Relaxed structures: P63/mmc Mg(10-11) on Fddd TiGe2(111)

4 cells of Mg(10-11) on 3 of TiGe2(111), with [11-2-3] along [01-1]; the film is strained by +0.3% and −2.2% in the plane and +0.7% along its normal. The learned potential PET-MAD placed the film on the substrate, for up to three pairs of terminations. DFT then relaxed up to 6 Å on each side of the interface, with the rest of the substrate held and the rest of the film rigid, and the same atoms of each slab alone.

The interface (Ge36Mg40Ti18), relaxed in r2SCAN+rVV10:
94
Lattice="-3.7083 4.8769 0 -11.2106 -4.8769 0 0 0 35.84" pbc="T T F"
Ge -9.914 -2.243 6.651
Ge -8.649 2.634 6.651
Ge -3.676 2.634 6.651
Ge -12.187 0.472 7.292
Ge -7.214 0.472 7.292
Ge -2.241 0.472 7.292
Ti -12.339 -2.051 7.716
Ti -7.366 -2.051 7.716
Ti -6.101 2.826 7.716
Ti -14.79 -0.048 8.603
Ti -9.817 -0.048 8.603
Ti -4.844 -0.048 8.603
Ge -9.825 -2.67 9.1
Ge -8.561 2.207 9.1
Ge -3.588 2.207 9.1
Ge -12.342 -0.67 9.904
Ge -7.369 -0.67 9.904
Ge -2.396 -0.67 9.904
Ge -12.318 -3.287 10.253
Ge -11.053 1.59 10.253
Ge -6.08 1.59 10.253
Ge -9.859 -1.315 11.267
Ge -4.886 -1.315 11.267
Ge -3.622 3.562 11.267
Ti -9.869 -3.931 11.55
Ti -8.604 0.946 11.55
Ti -3.632 0.946 11.55
Ti -12.363 -1.986 12.535
Ti -7.39 -1.986 12.523
Ti -6.132 2.912 12.513
Ge -11.162 0.319 12.888
Ge -6.169 0.331 12.893
Ge -1.208 0.336 12.937
Ge -9.98 -2.684 13.833
Ge -8.663 2.223 13.806
Ge -3.7 2.207 13.803
Ge -8.686 -0.429 14.118
Ge -13.614 -0.442 14.174
Ge -3.672 -0.394 14.194
Ge -6.214 1.686 15.222
Ti -6.277 -1.016 15.349
Ge -11.094 1.534 15.26
Ge -12.409 -3.275 15.44
Ti -11.2 -1.018 15.434
Ti -4.872 3.91 15.366
Ti -9.916 -3.992 16.324
Ti -8.572 0.907 16.287
Ti -3.827 0.997 16.363
Ge -8.808 -1.714 16.758
Ge -4.172 -1.629 16.937
Ge -2.709 3.309 16.904
Ge -6.19 0.404 17.575
Ge -2.16 -0.38 17.76
Ge -10.363 0.011 17.833
Mg -6.616 -2.329 18.528
Mg -12.448 -0.507 19.134
Mg -2.728 1.866 19.205
Mg -9.826 -2.407 19.308
Mg -4.508 -0.443 19.442
Mg -8.101 0.244 19.436
Mg -5.875 2.372 19.436
Mg -0.317 -0.026 19.586
Mg -12.058 -2.478 21.615
Mg -10.278 -0.007 21.555
Mg -8.34 2.387 21.64
Mg -2.685 -0.073 21.73
Mg -7.777 -1.967 21.784
Mg -13.315 0.451 21.994
Mg -5.886 0.452 22.011
Mg -3.946 2.815 21.954
Mg -10.099 -2.081 24.051
Mg -8.223 0.358 24.051
Mg -0.764 0.358 24.051
Mg -6.348 2.796 24.051
Mg -13.206 -1.596 24.435
Mg -5.747 -1.596 24.435
Mg -11.33 0.842 24.435
Mg -3.871 0.842 24.435
Mg -9.995 -4.111 26.484
Mg -8.12 -1.672 26.484
Mg -6.244 0.766 26.484
Mg -4.368 3.204 26.484
Mg -11.236 -1.187 26.875
Mg -3.777 -1.187 26.875
Mg -9.361 1.252 26.875
Mg -1.901 1.252 26.875
Mg -13.6 -1.257 28.961
Mg -6.14 -1.257 28.961
Mg -11.724 1.181 28.961
Mg -4.264 1.181 28.961
Mg -11.12 -3.247 29.277
Mg -9.244 -0.808 29.277
Mg -7.369 1.631 29.277
Mg -5.493 4.069 29.277

The strained slab of P63/mmc Mg(10-11) alone (Mg40), relaxed in r2SCAN+rVV10:
40
Lattice="-3.7083 4.8769 0 -11.2106 -4.8769 0 0 0 24" pbc="T T F"
Mg -12.169 -0.443 6.89
Mg -4.709 -0.443 6.89
Mg -10.293 1.995 6.89
Mg -2.833 1.995 6.89
Mg -9.681 -2.428 7.215
Mg -7.805 0.011 7.215
Mg -0.346 0.011 7.215
Mg -5.93 2.449 7.215
Mg -12.05 -2.503 9.336
Mg -10.174 -0.064 9.336
Mg -2.715 -0.064 9.336
Mg -8.299 2.374 9.336
Mg -7.71 -2.013 9.718
Mg -13.293 0.425 9.718
Mg -5.834 0.425 9.718
Mg -3.958 2.864 9.718
Mg -10.087 -2.084 11.809
Mg -8.212 0.354 11.809
Mg -0.752 0.354 11.809
Mg -6.336 2.793 11.809
Mg -13.194 -1.6 12.193
Mg -5.735 -1.6 12.193
Mg -11.319 0.839 12.193
Mg -3.859 0.839 12.193
Mg -9.983 -4.114 14.242
Mg -8.108 -1.676 14.242
Mg -6.232 0.762 14.242
Mg -4.357 3.201 14.242
Mg -11.225 -1.19 14.633
Mg -3.765 -1.19 14.633
Mg -9.349 1.248 14.633
Mg -1.889 1.248 14.633
Mg -13.588 -1.261 16.72
Mg -6.128 -1.261 16.72
Mg -11.712 1.178 16.72
Mg -4.253 1.178 16.72
Mg -11.108 -3.25 17.036
Mg -9.233 -0.811 17.036
Mg -7.357 1.627 17.036
Mg -5.481 4.066 17.036
